Relaxed surfaces of PdAg (R-3m)

Miller indices refer to the conventional cell with roughly a = 2.8 Å, c = 13.8 Å. A slab's termination, or an adsorbate's site, needn't be the most stable one. Unless it was free, the lattice is the bulk crystal's, which may come from another functional.

A (01-12) slab (7 Ag and 7 Pd atoms), relaxed in r2SCAN:
14
Lattice="2.8246 0 0 0 4.8965 0 0 0 28.239" pbc="T T F"
Ag 1.412 2.42 7.114
Pd 0 4.846 7.3
Ag 0 1.649 9.482
Pd 1.412 4.07 9.541
Ag 1.412 0.822 11.807
Pd 0 3.263 11.824
Ag 0 0.004 14.119
Pd 1.412 2.453 14.119
Pd 0 1.643 16.415
Ag 1.412 4.084 16.432
Pd 1.412 0.836 18.698
Ag 0 3.256 18.757
Pd 0 0.059 20.939
Ag 1.412 2.485 21.125

A (10-14) slab (8 Ag and 8 Pd atoms), relaxed in r2SCAN:
16
Lattice="2.8246 0 0 0 5.6528 0 0 0 28.3854" pbc="T T F"
Ag 0 2.82 7.153
Pd 0 0.037 7.307
Pd 1.412 1.436 9.215
Ag 1.412 4.221 9.185
Pd 0 2.827 11.207
Ag 0 5.647 11.19
Ag 1.412 1.406 13.194
Pd 1.412 4.237 13.194
Ag 0 2.821 15.191
Pd 0 5.643 15.191
Pd 1.412 1.4 17.178
Ag 1.412 4.233 17.195
Ag 0 0.006 19.2
Pd 0 2.791 19.17
Pd 1.412 4.189 21.079
Ag 1.412 1.407 21.232

A (0001) slab (3 Ag and 3 Pd atoms), relaxed in r2SCAN with the first 2 atoms held:
6
Lattice="2.8246 0 0 -1.4123 2.4461 0 0 0 25.9425" pbc="T T F"
Pd 0 1.631 11.817
Ag 0 0 14.126
Pd 0 0 7.222
Ag 1.412 0.815 9.508
Pd 1.412 0.815 16.432
Ag 0 1.631 18.722

A (12-38) slab (30 Ag and 30 Pd atoms), relaxed in r2SCAN:
60
Lattice="5.6528 0 0 0.0074 13.839 0 0 0 26.6334" pbc="T T F"
Ag 2.827 0.086 7.224
Pd 5.601 0.037 7.377
Ag 1.396 2.365 7.959
Ag 4.257 9.276 8.013
Pd 4.205 2.319 8.13
Pd 1.374 9.224 8.18
Ag 5.646 4.655 8.733
Ag 2.826 11.554 8.704
Pd 2.792 4.584 8.916
Pd 5.643 11.538 8.861
Ag 4.232 6.928 9.503
Ag 1.431 0.006 9.659
Pd 1.393 6.906 9.662
Pd 4.23 13.819 9.704
Ag 0.016 2.328 10.459
Pd 2.813 2.309 10.509
Ag 2.852 9.224 10.462
Pd 5.638 9.212 10.502
Ag 4.259 4.64 11.249
Pd 1.404 4.626 11.285
Ag 1.431 11.526 11.256
Pd 4.235 11.529 11.282
Ag 0.006 0.003 12.095
Pd 2.827 0.005 12.108
Ag 2.843 6.925 12.074
Pd 5.652 6.919 12.094
Pd 1.418 2.309 12.923
Ag 4.249 2.318 12.915
Ag 1.424 9.223 12.919
Pd 4.249 9.224 12.92
Pd 0.007 4.618 13.713
Ag 2.832 4.62 13.714
Ag 0.007 11.525 13.718
Pd 2.838 11.534 13.711
Ag 4.243 0.001 14.538
Pd 4.257 6.923 14.54
Pd 1.429 13.837 14.525
Ag 1.414 6.918 14.559
Pd 2.852 9.217 15.348
Pd 0.022 2.313 15.351
Ag 2.825 2.316 15.377
Ag 5.65 9.202 15.384
Pd 4.271 4.63 16.131
Pd 1.443 11.534 16.124
Ag 1.405 4.619 16.171
Ag 4.24 11.514 16.174
Pd 0.026 0.023 16.93
Pd 2.863 6.937 16.971
Ag 2.825 13.836 16.974
Ag 0.024 6.915 17.13
Pd 1.464 9.259 17.717
Pd 4.266 2.305 17.773
Ag 1.43 2.288 17.93
Ag 4.263 9.188 17.9
Pd 2.883 4.619 18.453
Pd 0.051 11.523 18.503
Ag 5.652 4.566 18.621
Ag 2.86 11.477 18.674
Pd 4.308 13.806 19.257
Ag 1.43 13.757 19.409

A (11-26) slab (13 Ag and 13 Pd atoms), relaxed in r2SCAN:
26
Lattice="4.8923 0 0 1.6308 5.4125 0 0 0 28.8566" pbc="T T F"
Ag 5.661 2.731 7.208
Pd 1.636 5.36 7.361
Ag 3.215 1.971 8.278
Pd 4.067 4.654 8.438
Ag 0.816 1.254 9.612
Pd 1.641 3.912 9.648
Ag 3.264 0.504 10.792
Pd 4.073 3.186 10.819
Pd 1.632 2.458 12.034
Ag 2.447 5.173 12.017
Pd 4.077 1.724 13.226
Ag 4.892 4.433 13.216
Pd 1.631 0.99 14.428
Ag 2.446 3.697 14.428
Pd 4.076 0.257 15.631
Ag 4.893 2.96 15.64
Ag 2.445 2.22 16.84
Pd 3.26 4.935 16.822
Pd 5.711 4.207 18.038
Ag 4.89 1.476 18.065
Ag 2.445 0.727 19.245
Pd 3.251 3.482 19.209
Pd 5.717 2.74 20.418
Ag 0.046 0.01 20.578
Pd 3.256 2.034 21.495
Ag 4.124 4.662 21.649

A (0 1 -1 20) slab (16 Ag and 16 Pd atoms), relaxed in r2SCAN:
32
Lattice="2.8246 0 0 0 16.9486 0 0 0 24.3954" pbc="T T F"
Ag 0 2.084 7.294
Pd 0 10.038 7.271
Ag 1.412 16.603 7.839
Pd 1.412 7.833 7.978
Ag 0 14.174 8.426
Pd 0 5.601 8.621
Ag 1.412 11.752 8.994
Pd 1.412 3.355 9.289
Pd 0 0.99 9.874
Ag 0 9.395 9.902
Pd 1.412 15.535 10.442
Ag 1.412 7.043 10.623
Pd 0 13.142 11.045
Ag 0 4.739 11.324
Pd 1.412 10.838 11.815
Ag 1.412 2.374 11.923
Ag 0 16.941 12.472
Pd 0 8.476 12.58
Ag 1.412 14.576 13.071
Pd 1.412 6.172 13.351
Ag 0 12.272 13.772
Pd 0 3.78 13.953
Pd 1.412 1.376 14.521
Ag 1.412 9.919 14.493
Pd 0 15.96 15.106
Ag 0 7.563 15.401
Pd 1.412 13.714 15.774
Ag 1.412 5.141 15.97
Pd 0 11.482 16.417
Ag 0 2.712 16.556
Ag 1.412 0.282 17.101
Pd 1.412 9.276 17.124

A (12-32) slab (15 Ag and 15 Pd atoms), relaxed in r2SCAN:
30
Lattice="5.6528 0 0 -1.4187 6.1579 0 0 0 27.2299" pbc="T T F"
Ag 1.429 6.141 7.217
Pd -1.383 6.098 7.393
Ag 0.033 3.823 8.002
Pd 2.849 3.895 8.216
Pd 1.435 1.637 9.04
Ag 4.243 1.647 8.964
Ag 1.399 5.513 9.938
Pd 4.244 5.508 9.998
Ag -0.002 3.232 10.835
Pd 2.825 3.223 10.899
Pd 1.411 0.97 11.802
Ag 4.237 0.973 11.773
Ag 1.405 4.861 12.696
Pd 4.236 4.862 12.693
Ag -0.004 2.594 13.615
Pd 2.823 2.594 13.615
Pd 1.409 0.325 14.536
Ag 4.241 0.327 14.534
Pd 4.234 4.218 15.428
Ag 1.408 4.214 15.457
Pd 2.821 1.965 16.331
Ag -0.005 1.955 16.395
Pd -0.018 5.838 17.232
Ag 2.828 5.832 17.292
Pd 4.21 3.551 18.189
Ag 1.402 3.54 18.266
Pd 2.797 1.293 19.014
Ag -0.041 1.364 19.228
Pd -0.043 5.247 19.837
Ag 2.798 5.205 20.013

A (12-38) slab (15 Ag and 15 Pd atoms), relaxed in r2SCAN:
30
Lattice="5.6528 0 0 -2.8227 6.9195 0 0 0 25.8178" pbc="T T F"
Ag 2.829 0.063 7.215
Pd 5.606 0.012 7.373
Ag 1.405 2.345 7.944
Pd 4.21 2.29 8.121
Ag -0.003 4.623 8.691
Pd 2.811 4.592 8.842
Ag -1.393 6.917 9.657
Pd 1.399 6.896 9.705
Ag 0.017 2.319 10.45
Pd 2.811 2.309 10.488
Ag -1.402 4.614 11.245
Pd 1.406 4.615 11.268
Ag 0.007 0.004 12.109
Pd 2.827 0 12.118
Pd 1.419 2.308 12.909
Ag 4.245 2.308 12.909
Pd 0.01 4.616 13.699
Ag 2.83 4.612 13.709
Pd 1.431 0.002 14.55
Ag 4.239 0.002 14.573
Pd 0.027 2.307 15.33
Ag 2.821 2.297 15.368
Pd -1.384 4.64 16.112
Ag 1.407 4.619 16.161
Pd 0.026 0.024 16.976
Ag 0.018 6.913 17.127
Pd 4.28 2.327 17.696
Ag 1.432 2.271 17.874
Pd 2.885 4.605 18.444
Ag 0.009 4.554 18.603

A (01-11) slab (30 Ag and 30 Pd atoms), relaxed in r2SCAN:
60
Lattice="2.8246 0 0 0 28.1307 0 0 0 26.4443" pbc="T T F"
Ag 0 6.699 7.217
Pd 1.412 4.316 7.746
Pd 0 18.239 7.838
Ag 1.412 15.868 7.908
Ag 0 1.913 7.974
Pd 0 13.521 8.494
Ag 1.412 11.127 8.636
Pd 1.412 27.666 8.554
Ag 0 25.264 8.75
Pd 0 8.753 9.176
Pd 1.412 22.881 9.301
Ag 0 20.476 9.464
Ag 1.412 6.37 9.617
Pd 0 3.938 10.088
Pd 1.412 18.027 10.112
Ag 1.412 1.553 10.448
Ag 0 15.616 10.372
Pd 1.412 13.186 10.822
Pd 0 27.27 10.896
Ag 0 10.785 11.105
Ag 1.412 24.875 11.215
Pd 1.412 8.379 11.581
Pd 0 22.449 11.634
Ag 0 5.963 12.02
Ag 1.412 20.051 11.985
Pd 0 17.624 12.446
Pd 1.412 3.544 12.467
Ag 1.412 15.205 12.801
Ag 0 1.135 12.89
Pd 0 12.785 13.179
Pd 1.412 26.859 13.265
Ag 1.412 10.378 13.555
Ag 0 24.439 13.643
Pd 0 7.969 13.978
Pd 1.412 22.02 13.999
Ag 1.412 5.55 14.424
Ag 0 19.592 14.459
Pd 1.412 17.195 14.811
Pd 0 3.134 14.864
Ag 0 14.768 15.229
Ag 1.412 0.728 15.339
Pd 1.412 12.374 15.548
Pd 0 26.458 15.622
Ag 0 9.96 15.996
Ag 1.412 24.027 16.073
Pd 0 21.617 16.333
Pd 1.412 7.575 16.356
Ag 0 5.143 16.827
Ag 1.412 19.168 16.98
Pd 0 16.763 17.143
Pd 1.412 2.76 17.268
Ag 1.412 14.38 17.695
Ag 0 0.386 17.808
Pd 0 11.978 17.89
Pd 1.412 26.123 17.951
Ag 1.412 9.6 18.47
Ag 0 23.775 18.536
Pd 1.412 21.404 18.607
Pd 0 7.196 18.698
Ag 1.412 4.814 19.227

A (1 0 -1 19) slab (30 Ag and 30 Pd atoms), relaxed in r2SCAN:
60
Lattice="2.8246 0 0 0 32.3311 0 0 0 24.8795" pbc="T T F"
Ag 0 1.89 7.267
Pd 1.412 11.573 7.669
Pd 0 27.654 7.669
Ag 1.412 4.276 7.869
Ag 0 20.385 7.966
Pd 0 13.769 8.408
Pd 1.412 29.859 8.37
Ag 0 6.667 8.506
Ag 1.412 22.782 8.556
Pd 0 32.093 8.983
Ag 1.412 9.085 9.089
Pd 1.412 15.997 9.08
Ag 0 25.198 9.126
Pd 1.412 2.095 9.665
Pd 0 18.254 9.694
Ag 0 11.392 10.015
Ag 1.412 27.516 10.019
Pd 0 4.461 10.299
Pd 1.412 20.597 10.356
Ag 1.412 13.726 10.812
Ag 0 29.869 10.776
Pd 1.412 6.833 10.916
Pd 0 22.977 10.978
Ag 1.412 32.208 11.439
Ag 0 16.044 11.509
Pd 0 9.145 11.611
Pd 1.412 25.294 11.654
Ag 0 2.22 12.096
Ag 1.412 18.379 12.143
Pd 1.412 11.477 12.44
Pd 0 27.643 12.44
Ag 1.412 4.575 12.736
Ag 0 20.734 12.783
Pd 1.412 29.991 13.226
Pd 0 13.809 13.269
Ag 0 6.91 13.371
Ag 1.412 23.077 13.441
Pd 0 32.308 13.901
Pd 1.412 16.121 13.964
Ag 1.412 9.228 14.068
Ag 0 25.416 14.104
Pd 1.412 2.358 14.523
Pd 0 18.493 14.581
Ag 0 11.562 14.864
Ag 1.412 27.769 14.86
Pd 0 4.7 15.185
Pd 1.412 20.859 15.215
Pd 1.412 6.957 15.8
Ag 1.412 13.869 15.791
Ag 0 30.087 15.754
Pd 0 23.193 15.896
Ag 1.412 0.172 16.323
Ag 0 16.287 16.374
Pd 0 9.185 16.471
Pd 1.412 25.426 16.51
Ag 0 2.569 16.914
Ag 1.412 18.678 17.01
Pd 1.412 11.382 17.21
Pd 0 27.631 17.21
Ag 0 21.064 17.612

A (0 1 -1 17) slab (30 Ag and 30 Pd atoms), relaxed in r2SCAN:
60
Lattice="2.8246 0 0 0 29.2203 0 0 0 25.9952" pbc="T T F"
Pd 0 28.941 7.353
Ag 1.412 6.202 7.636
Ag 0 20.985 7.717
Pd 0 12.006 7.979
Pd 1.412 26.755 8.128
Ag 0 3.837 8.333
Ag 1.412 18.597 8.358
Pd 1.412 9.813 8.745
Pd 0 24.541 8.856
Ag 1.412 1.477 9.034
Ag 0 16.201 9.021
Pd 0 7.613 9.518
Ag 1.412 13.791 9.642
Pd 1.412 22.33 9.647
Ag 0 28.378 9.997
Pd 1.412 5.291 10.295
Pd 0 20.007 10.357
Ag 0 11.453 10.612
Ag 1.412 26.052 10.795
Pd 0 2.964 11.029
Pd 1.412 17.639 10.997
Ag 1.412 9.132 11.438
Ag 0 23.776 11.602
Pd 0 15.265 11.659
Pd 1.412 0.685 11.862
Ag 0 6.814 12.229
Ag 1.412 21.476 12.353
Pd 1.412 12.982 12.469
Pd 0 27.574 12.685
Ag 1.412 4.509 12.998
Ag 0 19.119 12.998
Pd 0 10.665 13.31
Pd 1.412 25.257 13.526
Ag 1.412 16.763 13.642
Ag 0 2.204 13.766
Pd 1.412 8.333 14.133
Pd 0 22.974 14.336
Ag 0 14.463 14.394
Ag 1.412 29.107 14.557
Pd 0 6.055 14.966
Pd 1.412 20.6 14.999
Ag 1.412 12.187 15.201
Ag 0 26.786 15.384
Pd 0 18.232 15.639
Pd 1.412 3.728 15.701
Ag 0 9.861 15.998
Pd 1.412 15.909 16.348
Ag 1.412 24.448 16.353
Pd 0 1.405 16.477
Ag 1.412 7.542 16.962
Ag 0 22.038 16.974
Pd 0 13.698 17.139
Pd 1.412 28.426 17.251
Ag 1.412 19.642 17.637
Ag 0 5.182 17.662
Pd 1.412 11.484 17.867
Pd 0 26.233 18.016
Ag 0 17.254 18.278
Ag 1.412 2.817 18.359
Pd 0 9.298 18.642
